Relaxed structures: P63/mmc Ta2AlC(0001) on C2/c YNbO4(010)

10 cells of Ta2AlC(0001) on 3 of YNbO4(010), with [1-100] along [101]; the film is strained by +3.0% and −4.5% in the plane and +0.9% along its normal. The learned potential PET-MAD placed the film on the substrate, for up to three pairs of terminations. DFT then relaxed up to 6 Å on each side of the interface, with the rest of the substrate held and the rest of the film rigid, and the same atoms of each slab alone.

The interface (20 Al, 20 C, 24 Nb, 96 O, 40 Ta and 24 Y atoms), relaxed in r2SCAN+rVV10:
224
Lattice="0.4014 5.2699 0 -15.2188 0 0 0 0 48" pbc="T T F"
O -12.427 1.097 6.653
O -7.354 1.097 6.653
O -2.281 1.097 6.653
O -9.994 4.184 6.654
O -4.921 4.184 6.654
O 0.152 4.184 6.654
Y -13.749 2.636 7.643
Y -8.677 2.636 7.643
Y -3.603 2.636 7.643
Nb -11.414 0.003 7.708
Nb -6.341 0.003 7.708
Nb -1.268 0.003 7.708
O -10.187 1.264 8.535
O -5.114 1.264 8.535
O -0.041 1.264 8.535
O -12.234 4.005 8.53
O -7.162 4.005 8.53
O -2.089 4.005 8.53
O -12.777 1.314 9.341
O -7.705 1.314 9.341
O -2.632 1.314 9.341
O -14.718 3.956 9.341
O -9.645 3.956 9.341
O -4.572 3.956 9.341
Nb -13.951 0.001 10.116
Nb -8.878 0.001 10.116
Nb -3.805 0.001 10.116
Y -11.212 2.635 10.365
Y -6.139 2.635 10.365
Y -1.066 2.635 10.365
O -10.085 0.844 11.241
O -5.012 0.844 11.241
O 0.061 0.844 11.241
O -12.342 4.426 11.239
O -7.269 4.426 11.239
O -2.196 4.426 11.239
O -12.556 1.791 12.124
O -7.483 1.791 12.124
O -2.41 1.791 12.124
O -14.944 3.479 12.124
O -9.871 3.479 12.124
O -4.798 3.479 12.124
Y -11.414 0 13.023
Y -6.341 0 13.023
Y -1.268 0 13.023
Nb -13.75 2.635 13.264
Nb -8.677 2.635 13.264
Nb -3.604 2.635 13.264
O -14.911 1.34 14.084
O -9.838 1.34 14.084
O -4.765 1.34 14.084
O -12.589 3.93 14.084
O -7.516 3.93 14.084
O -2.443 3.93 14.084
O -12.374 1.34 14.779
O -7.301 1.34 14.779
O -2.228 1.34 14.779
O -10.053 3.93 14.779
O -4.98 3.93 14.779
O 0.093 3.93 14.779
Nb -11.213 2.635 15.598
Nb -6.14 2.635 15.598
Nb -1.068 2.635 15.598
Y -13.951 0 15.84
Y -8.878 0 15.84
Y -3.805 0 15.84
O -10.019 1.791 16.738
O -4.946 1.791 16.738
O 0.127 1.791 16.738
O -12.408 3.479 16.738
O -7.335 3.479 16.738
O -2.262 3.479 16.738
O -12.608 0.844 17.588
O -7.536 0.844 17.588
O -2.463 0.844 17.588
O -9.818 4.426 17.588
O -4.745 4.426 17.588
O 0.328 4.426 17.588
Y -13.75 2.635 18.486
Y -8.677 2.635 18.486
Y -3.604 2.635 18.486
Nb -11.414 0 18.727
Nb -6.341 0 18.727
Nb -1.268 0 18.727
O -10.253 1.296 19.547
O -5.181 1.296 19.547
O -0.107 1.296 19.547
O -12.173 3.975 19.547
O -7.101 3.975 19.547
O -2.028 3.975 19.547
O -12.79 1.296 20.242
O -7.717 1.296 20.242
O -2.644 1.296 20.242
O -14.71 3.975 20.242
O -9.637 3.975 20.242
O -4.564 3.975 20.242
Nb -13.951 0 21.062
Nb -8.878 0 21.062
Nb -3.805 0 21.062
Y -11.213 2.635 21.303
Y -6.14 2.635 21.303
Y -1.068 2.635 21.303
O -15.145 0.844 22.201
O -10.072 0.844 22.201
O -4.999 0.844 22.201
O -12.355 4.426 22.201
O -7.282 4.426 22.201
O -2.209 4.426 22.201
O -2.434 1.79 22.957
O -4.814 3.504 22.985
O -12.517 1.83 23.146
O -7.462 1.817 23.118
O -14.881 3.474 23.089
O -9.895 3.464 23.114
Y -1.241 0.023 23.882
Y -11.421 0.001 24.019
Y -5.997 5.235 23.95
Nb -3.632 2.624 24.097
Nb -8.752 2.554 24.25
Nb -13.66 2.72 24.307
O -9.646 1.027 24.851
O -4.879 1.401 24.941
O -2.399 3.905 24.894
O -15.004 1.477 25.01
O -7.413 3.725 25.141
O -12.549 4.044 25.201
O -2.381 1.345 25.526
O -4.877 3.94 25.617
O 0.136 4.056 25.675
O -12.53 1.512 25.827
O -9.988 3.712 25.8
O -7.222 1.155 25.897
Nb -1.16 2.712 26.21
Nb -6.028 2.565 26.415
Y -3.814 0.015 26.626
Y -14.041 0.155 26.746
Y -8.459 5.107 26.691
Nb -11.344 2.798 26.915
O -10.058 1.5 27.407
O -2.121 3.682 27.527
O -0.451 1.694 27.605
O -4.725 1.899 27.634
O -13.163 3.238 28.097
O -7.027 3.204 28.056
Ta -10.128 1.446 29.442
Ta -11.485 4.072 29.472
Ta -2.297 4.087 29.538
Ta -0.941 1.339 29.555
Ta -7.15 1.434 29.615
Ta -4.08 1.381 29.556
Ta -13.142 1.463 29.626
Ta -5.465 4.047 29.573
Ta -14.391 4.071 29.645
Ta -8.39 4.071 29.645
C -3.883 3.189 30.736
C -5.625 0.539 30.799
C -2.558 0.533 30.827
C -11.667 0.575 30.797
C -8.665 0.56 30.849
C -9.984 3.188 30.792
C -0.82 3.156 30.754
C -14.714 0.552 30.874
C -12.974 3.196 30.89
C -6.938 3.173 30.873
Ta -14.594 2.301 32.116
Ta -11.499 2.309 32.093
Ta -8.504 2.303 32.121
Ta -5.431 2.297 32.09
Ta -2.409 2.301 32.05
Ta -9.815 4.947 32.095
Ta -6.76 4.937 32.12
Ta -3.721 4.923 32.081
Ta -0.692 4.917 32.105
Ta -12.822 4.951 32.109
Al -13.058 1.421 34.331
Al -10.015 1.421 34.331
Al -6.971 1.421 34.331
Al -3.927 1.421 34.331
Al -0.883 1.421 34.331
Al -14.38 4.056 34.331
Al -11.336 4.056 34.331
Al -8.292 4.056 34.331
Al -5.248 4.056 34.331
Al -2.204 4.056 34.331
Ta -14.553 2.299 36.57
Ta -11.51 2.299 36.57
Ta -8.466 2.299 36.57
Ta -5.422 2.299 36.57
Ta -2.378 2.299 36.57
Ta -12.831 4.934 36.57
Ta -9.787 4.934 36.57
Ta -6.743 4.934 36.57
Ta -3.699 4.934 36.57
Ta -0.656 4.934 36.57
C -14.704 0.544 37.846
C -11.66 0.544 37.846
C -8.616 0.544 37.846
C -5.572 0.544 37.846
C -2.529 0.544 37.846
C -12.981 3.179 37.846
C -9.937 3.179 37.846
C -6.894 3.179 37.846
C -3.85 3.179 37.846
C -0.806 3.179 37.846
Ta -13.139 1.424 39.108
Ta -10.095 1.424 39.108
Ta -7.051 1.424 39.108
Ta -4.008 1.424 39.108
Ta -0.964 1.424 39.108
Ta -14.46 4.059 39.108
Ta -11.416 4.059 39.108
Ta -8.372 4.059 39.108
Ta -5.329 4.059 39.108
Ta -2.285 4.059 39.108
Al -14.603 2.298 41.341
Al -11.56 2.298 41.341
Al -8.516 2.298 41.341
Al -5.472 2.298 41.341
Al -2.428 2.298 41.341
Al -12.881 4.933 41.341
Al -9.837 4.933 41.341
Al -6.793 4.933 41.341
Al -3.749 4.933 41.341
Al -0.706 4.933 41.341

The strained slab of P63/mmc Ta2AlC(0001) alone (20 Al, 20 C and 40 Ta atoms), relaxed in r2SCAN+rVV10:
80
Lattice="0.4014 5.2699 0 -15.2188 0 0 0 0 25.6" pbc="T T F"
Ta -13.192 1.464 6.958
Ta -10.148 1.464 6.958
Ta -7.104 1.464 6.958
Ta -4.06 1.464 6.958
Ta -1.016 1.464 6.958
Ta -14.513 4.099 6.958
Ta -11.469 4.099 6.958
Ta -8.425 4.099 6.958
Ta -5.381 4.099 6.958
Ta -2.338 4.099 6.958
C -14.756 0.586 8.172
C -11.712 0.586 8.172
C -8.668 0.586 8.172
C -5.624 0.586 8.172
C -2.581 0.586 8.172
C -13.033 3.221 8.172
C -9.989 3.221 8.172
C -6.946 3.221 8.172
C -3.902 3.221 8.172
C -0.858 3.221 8.172
Ta -14.597 2.342 9.444
Ta -11.553 2.342 9.444
Ta -8.51 2.342 9.444
Ta -5.466 2.342 9.444
Ta -2.422 2.342 9.444
Ta -12.875 4.977 9.444
Ta -9.831 4.977 9.444
Ta -6.787 4.977 9.444
Ta -3.743 4.977 9.444
Ta -0.7 4.977 9.444
Al -13.085 1.458 11.69
Al -10.041 1.458 11.69
Al -6.997 1.458 11.69
Al -3.953 1.458 11.69
Al -0.91 1.458 11.69
Al -14.406 4.092 11.69
Al -11.362 4.092 11.69
Al -8.318 4.092 11.69
Al -5.274 4.092 11.69
Al -2.231 4.092 11.69
Ta -14.58 2.336 13.93
Ta -11.536 2.336 13.93
Ta -8.492 2.336 13.93
Ta -5.448 2.336 13.93
Ta -2.405 2.336 13.93
Ta -12.857 4.971 13.93
Ta -9.813 4.971 13.93
Ta -6.769 4.971 13.93
Ta -3.726 4.971 13.93
Ta -0.682 4.971 13.93
C -14.73 0.581 15.205
C -11.686 0.581 15.205
C -8.642 0.581 15.205
C -5.599 0.581 15.205
C -2.555 0.581 15.205
C -13.007 3.216 15.205
C -9.964 3.216 15.205
C -6.92 3.216 15.205
C -3.876 3.216 15.205
C -0.832 3.216 15.205
Ta -13.165 1.461 16.468
Ta -10.121 1.461 16.468
Ta -7.077 1.461 16.468
Ta -4.034 1.461 16.468
Ta -0.99 1.461 16.468
Ta -14.486 4.096 16.468
Ta -11.442 4.096 16.468
Ta -8.399 4.096 16.468
Ta -5.355 4.096 16.468
Ta -2.311 4.096 16.468
Al -14.63 2.335 18.701
Al -11.586 2.335 18.701
Al -8.542 2.335 18.701
Al -5.498 2.335 18.701
Al -2.454 2.335 18.701
Al -12.907 4.97 18.701
Al -9.863 4.97 18.701
Al -6.819 4.97 18.701
Al -3.776 4.97 18.701
Al -0.732 4.97 18.701

The interface (20 Al, 20 C, 24 Nb, 96 O, 40 Ta and 24 Y atoms), relaxed in r2SCAN+rVV10:
224
Lattice="0.4014 5.2699 0 -15.2188 0 0 0 0 48" pbc="T T F"
O -12.427 1.097 6.701
O -7.354 1.097 6.701
O -2.281 1.097 6.701
O -9.994 4.184 6.702
O -4.921 4.184 6.702
O 0.152 4.184 6.702
Y -13.749 2.636 7.691
Y -8.677 2.636 7.691
Y -3.603 2.636 7.691
Nb -11.414 0.003 7.756
Nb -6.341 0.003 7.756
Nb -1.268 0.003 7.756
O -10.187 1.264 8.583
O -5.114 1.264 8.583
O -0.041 1.264 8.583
O -12.234 4.005 8.578
O -7.162 4.005 8.578
O -2.089 4.005 8.578
O -12.777 1.314 9.389
O -7.705 1.314 9.389
O -2.632 1.314 9.389
O -14.718 3.956 9.389
O -9.645 3.956 9.389
O -4.572 3.956 9.389
Nb -13.951 0.001 10.164
Nb -8.878 0.001 10.164
Nb -3.805 0.001 10.164
Y -11.212 2.635 10.413
Y -6.139 2.635 10.413
Y -1.066 2.635 10.413
O -10.085 0.844 11.289
O -5.012 0.844 11.289
O 0.061 0.844 11.289
O -12.342 4.426 11.287
O -7.269 4.426 11.287
O -2.196 4.426 11.287
O -12.556 1.791 12.172
O -7.483 1.791 12.172
O -2.41 1.791 12.172
O -14.944 3.479 12.172
O -9.871 3.479 12.172
O -4.798 3.479 12.172
Y -11.414 0 13.071
Y -6.341 0 13.071
Y -1.268 0 13.071
Nb -13.75 2.635 13.312
Nb -8.677 2.635 13.312
Nb -3.604 2.635 13.312
O -14.911 1.34 14.132
O -9.838 1.34 14.132
O -4.765 1.34 14.132
O -12.589 3.93 14.132
O -7.516 3.93 14.132
O -2.443 3.93 14.132
O -12.374 1.34 14.827
O -7.301 1.34 14.827
O -2.228 1.34 14.827
O -10.053 3.93 14.827
O -4.98 3.93 14.827
O 0.093 3.93 14.827
Nb -11.213 2.635 15.646
Nb -6.14 2.635 15.646
Nb -1.068 2.635 15.646
Y -13.951 0 15.888
Y -8.878 0 15.888
Y -3.805 0 15.888
O -10.019 1.791 16.786
O -4.946 1.791 16.786
O 0.127 1.791 16.786
O -12.408 3.479 16.786
O -7.335 3.479 16.786
O -2.262 3.479 16.786
O -12.608 0.844 17.636
O -7.536 0.844 17.636
O -2.463 0.844 17.636
O -9.818 4.426 17.636
O -4.745 4.426 17.636
O 0.328 4.426 17.636
Y -13.75 2.635 18.534
Y -8.677 2.635 18.534
Y -3.604 2.635 18.534
Nb -11.414 0 18.775
Nb -6.341 0 18.775
Nb -1.268 0 18.775
O -10.253 1.296 19.595
O -5.181 1.296 19.595
O -0.107 1.296 19.595
O -12.173 3.975 19.595
O -7.101 3.975 19.595
O -2.028 3.975 19.595
O -12.79 1.296 20.29
O -7.717 1.296 20.29
O -2.644 1.296 20.29
O -14.71 3.975 20.29
O -9.637 3.975 20.29
O -4.564 3.975 20.29
Nb -13.951 0 21.11
Nb -8.878 0 21.11
Nb -3.805 0 21.11
Y -11.213 2.635 21.351
Y -6.14 2.635 21.351
Y -1.068 2.635 21.351
O -15.145 0.844 22.249
O -10.072 0.844 22.249
O -4.999 0.844 22.249
O -12.355 4.426 22.249
O -7.282 4.426 22.249
O -2.209 4.426 22.249
O -2.409 1.797 23.04
O -4.779 3.469 23.013
O -12.57 1.795 23.122
O -7.492 1.796 23.114
O -14.93 3.482 23.119
O -9.854 3.479 23.113
Y -11.408 0.004 24.006
Y -1.266 0.046 23.978
Y -5.933 5.23 23.956
Nb -3.605 2.638 24.216
Nb -13.754 2.645 24.279
Nb -8.663 2.646 24.275
O -4.896 1.384 25.016
O -2.308 3.89 25.014
O -9.887 1.38 25.09
O -12.526 3.908 25.091
O -7.412 3.871 25.148
O -14.996 1.42 25.159
O -2.405 1.404 25.636
O -4.787 3.871 25.559
O -7.366 1.361 25.749
O -9.917 3.92 25.731
O -12.471 1.372 25.751
O 0.172 3.944 25.753
Nb -11.197 2.645 26.462
Nb -6.07 2.586 26.496
Nb -1.121 2.714 26.498
Y -3.448 5.267 26.592
Y -14.038 0.014 26.833
Y -8.744 0.002 26.8
O -6.217 4.209 27.616
O -0.828 1.208 27.709
O -10.37 1.495 27.73
O -4.73 1.728 27.668
O -2.34 3.691 27.684
O -11.941 3.883 27.701
Al -7.538 1.607 29.405
Al -6.006 4.136 29.401
Al -1.189 1.242 29.486
Al -10.513 1.36 29.536
Al -13.461 1.456 29.518
Al -4.513 1.528 29.458
Al -14.852 3.858 29.459
Al -2.583 3.929 29.475
Al -8.917 4.013 29.523
Al -11.889 4.079 29.506
Ta -4.25 4.931 31.54
Ta -5.98 2.32 31.604
Ta -2.902 2.272 31.59
Ta -1.171 4.887 31.642
Ta -12.044 2.303 31.684
Ta -9.014 2.304 31.688
Ta 0.151 2.259 31.685
Ta -13.371 4.916 31.704
Ta -10.345 4.933 31.697
Ta -7.308 4.962 31.661
C -3.088 0.522 32.865
C -0.044 0.517 32.949
C -6.11 0.55 32.871
C -7.441 3.191 32.919
C -4.392 3.18 32.853
C -1.364 3.152 32.912
C -12.216 0.546 32.962
C -9.172 0.545 32.951
C -13.53 3.161 32.961
C -10.487 3.181 32.96
Ta -4.562 1.419 34.142
Ta -13.701 1.412 34.222
Ta -10.645 1.422 34.217
Ta -7.586 1.425 34.191
Ta -1.534 1.408 34.179
Ta 0.191 4.04 34.206
Ta -11.973 4.053 34.219
Ta -8.915 4.059 34.211
Ta -5.869 4.061 34.162
Ta -2.853 4.052 34.15
Al -12.162 2.301 36.421
Al -9.119 2.301 36.421
Al -6.075 2.301 36.421
Al -3.031 2.301 36.421
Al 0.013 2.301 36.421
Al -13.484 4.936 36.421
Al -10.44 4.936 36.421
Al -7.396 4.936 36.421
Al -4.352 4.936 36.421
Al -1.309 4.936 36.421
Ta -13.708 1.425 38.64
Ta -10.664 1.425 38.64
Ta -7.621 1.425 38.64
Ta -4.577 1.425 38.64
Ta -1.533 1.425 38.64
Ta -11.986 4.06 38.64
Ta -8.942 4.06 38.64
Ta -5.898 4.06 38.64
Ta -2.854 4.06 38.64
Ta 0.19 4.06 38.64
C -12.229 0.545 39.921
C -9.186 0.545 39.921
C -6.142 0.545 39.921
C -3.098 0.545 39.921
C -0.054 0.545 39.921
C -13.55 3.18 39.921
C -10.507 3.18 39.921
C -7.463 3.18 39.921
C -4.419 3.18 39.921
C -1.375 3.18 39.921
Ta -12.091 2.302 41.211
Ta -9.048 2.302 41.211
Ta -6.004 2.302 41.211
Ta -2.96 2.302 41.211
Ta 0.084 2.302 41.211
Ta -13.412 4.937 41.211
Ta -10.369 4.937 41.211
Ta -7.325 4.937 41.211
Ta -4.281 4.937 41.211
Ta -1.238 4.937 41.211

The strained slab of P63/mmc Ta2AlC(0001) alone (20 Al, 20 C and 40 Ta atoms), relaxed in r2SCAN+rVV10:
80
Lattice="0.4014 5.2699 0 -15.2188 0 0 0 0 25.6" pbc="T T F"
Al -13.54 1.41 6.909
Al -10.496 1.409 6.908
Al -7.452 1.41 6.909
Al -4.409 1.41 6.909
Al -1.365 1.41 6.908
Al -14.861 4.044 6.908
Al -11.817 4.045 6.909
Al -8.773 4.045 6.909
Al -5.73 4.044 6.908
Al -2.686 4.044 6.909
Ta -15.029 2.289 9.147
Ta -11.985 2.288 9.148
Ta -8.941 2.289 9.147
Ta -5.897 2.289 9.148
Ta -2.853 2.288 9.148
Ta -13.306 4.924 9.147
Ta -10.262 4.924 9.148
Ta -7.218 4.924 9.147
Ta -4.175 4.924 9.148
Ta -1.131 4.924 9.147
C -12.149 0.535 10.412
C -9.105 0.535 10.412
C -6.061 0.535 10.412
C -3.018 0.535 10.412
C 0.026 0.535 10.412
C -13.47 3.171 10.412
C -10.426 3.171 10.412
C -7.383 3.17 10.412
C -4.339 3.17 10.412
C -1.295 3.17 10.412
Ta -13.629 1.417 11.682
Ta -10.585 1.417 11.682
Ta -7.541 1.417 11.682
Ta -4.497 1.417 11.682
Ta -1.453 1.417 11.682
Ta -11.906 4.052 11.682
Ta -8.862 4.052 11.682
Ta -5.818 4.052 11.682
Ta -2.775 4.052 11.682
Ta 0.269 4.052 11.682
Al -12.088 2.295 13.911
Al -9.044 2.295 13.911
Al -6 2.295 13.911
Al -2.957 2.295 13.911
Al 0.087 2.295 13.911
Al -13.409 4.93 13.911
Al -10.366 4.93 13.911
Al -7.322 4.93 13.911
Al -4.278 4.93 13.911
Al -1.234 4.93 13.911
Ta -13.634 1.419 16.13
Ta -10.59 1.419 16.13
Ta -7.546 1.419 16.13
Ta -4.502 1.419 16.13
Ta -1.459 1.419 16.13
Ta -11.911 4.053 16.13
Ta -8.867 4.053 16.13
Ta -5.824 4.053 16.13
Ta -2.78 4.053 16.13
Ta 0.264 4.053 16.13
C -12.155 0.538 17.411
C -9.111 0.538 17.411
C -6.067 0.538 17.411
C -3.023 0.538 17.411
C 0.02 0.538 17.411
C -13.476 3.173 17.411
C -10.432 3.173 17.411
C -7.389 3.173 17.411
C -4.345 3.173 17.411
C -1.301 3.173 17.411
Ta -12.017 2.296 18.701
Ta -8.973 2.296 18.701
Ta -5.929 2.296 18.701
Ta -2.885 2.296 18.701
Ta 0.158 2.296 18.701
Ta -13.338 4.931 18.701
Ta -10.294 4.931 18.701
Ta -7.25 4.931 18.701
Ta -4.207 4.931 18.701
Ta -1.163 4.931 18.701
